Relaxed surfaces of PaCoGe (P63mc)

Miller indices refer to the conventional cell with roughly a = 4.2 Å, c = 7.1 Å. A slab's termination, or an adsorbate's site, needn't be the most stable one. Unless it was free, the lattice is the bulk crystal's, which may come from another functional.

A (10-12) slab (10 Co, 10 Ge and 10 Pa atoms), relaxed in r2SCAN with the first 8 atoms held:
30
Lattice="4.1206 0 0 0 10.1896 0 0 0 26.8473" pbc="T T F"
Co 2.06 10.147 11.457
Ge 2.06 8.164 12.844
Co 0 3.385 13.154
Pa 0 0.152 13.315
Pa 2.06 5.247 13.315
Ge 2.06 2.236 13.693
Co 0 7.647 14.003
Ge 0 5.664 15.391
Ge 2.06 3.122 7.785
Pa 2.06 0.152 8.256
Pa 0 5.108 8.33
Ge 2.06 7.281 8.379
Co 0 2.042 8.65
Co 0 8.578 8.715
Co 2.06 5.584 10.228
Ge 0 0.304 10.301
Pa 2.06 2.544 10.722
Pa 0 7.556 10.809
Ge 0 4.622 11.17
Co 2.06 0.696 15.576
Pa 0 2.725 15.942
Pa 2.06 7.786 15.9
Ge 0 9.822 16.126
Co 2.06 5.328 16.554
Pa 2.06 0.51 18.117
Co 0 2.474 18.13
Co 0 8.675 18.175
Ge 2.06 3.652 18.416
Pa 0 5.758 18.406
Ge 2.06 7.792 18.982

A (11-24) slab (16 Co, 16 Ge and 16 Pa atoms), relaxed in r2SCAN with the first 24 atoms held:
48
Lattice="7.1371 0 0 0 10.9912 0 0 0 25.3751" pbc="T T F"
Ge 2.379 0.439 10.476
Pa 3.569 3.231 10.526
Ge 4.758 5.935 10.476
Pa 3.569 8.726 10.526
Co 4.758 0.732 10.809
Co 2.379 6.228 10.809
Ge 1.19 4.39 11.84
Ge 5.948 9.886 11.84
Pa 0 1.686 11.889
Pa 0 7.181 11.889
Co 5.948 4.683 12.172
Co 1.19 10.179 12.172
Ge 4.758 2.845 13.203
Ge 2.379 8.341 13.203
Pa 3.569 0.141 13.252
Pa 3.569 5.637 13.252
Co 2.379 3.138 13.535
Co 4.758 8.634 13.535
Ge 1.19 1.3 14.566
Pa 0 4.092 14.616
Ge 5.948 6.796 14.566
Pa 0 9.587 14.616
Co 5.948 1.594 14.899
Co 1.19 7.089 14.899
Ge 2.45 3.636 7.676
Ge 4.687 9.132 7.676
Pa 3.681 0.903 8.014
Pa 3.456 6.399 8.014
Co 4.683 4.071 8.709
Co 2.454 9.566 8.709
Ge 6.075 2.066 8.965
Ge 1.062 7.561 8.965
Pa 0.164 4.779 9.184
Pa 6.973 10.274 9.184
Co 1.302 2.218 9.318
Co 5.835 7.714 9.318
Pa 3.479 2.613 15.945
Pa 3.658 8.108 15.945
Ge 2.525 5.351 16.017
Ge 4.612 10.847 16.017
Co 4.948 5.408 16.169
Co 2.189 10.903 16.169
Pa 0.095 0.683 17.255
Ge 5.832 3.326 17.299
Co 0.88 4.22 17.264
Pa 7.042 6.179 17.255
Ge 1.305 8.822 17.299
Co 6.257 9.716 17.264

A (10-13) slab (12 Co, 12 Ge and 12 Pa atoms), relaxed in r2SCAN with the first 14 atoms held:
36
Lattice="4.1206 0 0 2.0603 12.9422 0 0 0 27.4191" pbc="T T F"
Pa 4.121 6.099 11.648
Ge 4.121 9.051 11.761
Pa 2.06 11.094 12.651
Co 2.06 8.317 12.796
Co 4.121 1.353 13.13
Ge 2.06 0.12 13.432
Pa 2.06 3.147 13.653
Ge 2.06 6.099 13.766
Pa 4.121 8.142 14.656
Co 4.121 5.365 14.801
Co 4.121 11.344 15.135
Ge 2.06 10.111 15.437
Pa 4.121 0.195 15.659
Ge 4.121 3.148 15.771
Ge 2.058 2.358 8.19
Pa 4.119 4.337 8.704
Co 4.118 1.726 9.165
Ge 2.059 6.336 9.206
Ge 2.059 12.16 9.577
Pa 2.06 9.265 9.664
Co 4.12 7.532 9.776
Co 4.119 11.007 10.33
Co 2.061 4.258 10.647
Pa 2.059 0.911 10.716
Ge 4.12 3.033 11.347
Pa 2.06 5.272 16.659
Co 2.06 2.734 16.892
Ge 4.121 7.416 17.429
Co 2.06 8.613 17.364
Pa 4.121 10.683 17.558
Co 2.061 12.623 17.861
Ge 2.061 0.673 18.387
Pa 4.121 2.666 18.746
Co 4.122 5.804 19.158
Pa 2.06 7.382 19.526
Ge 2.061 4.52 19.652
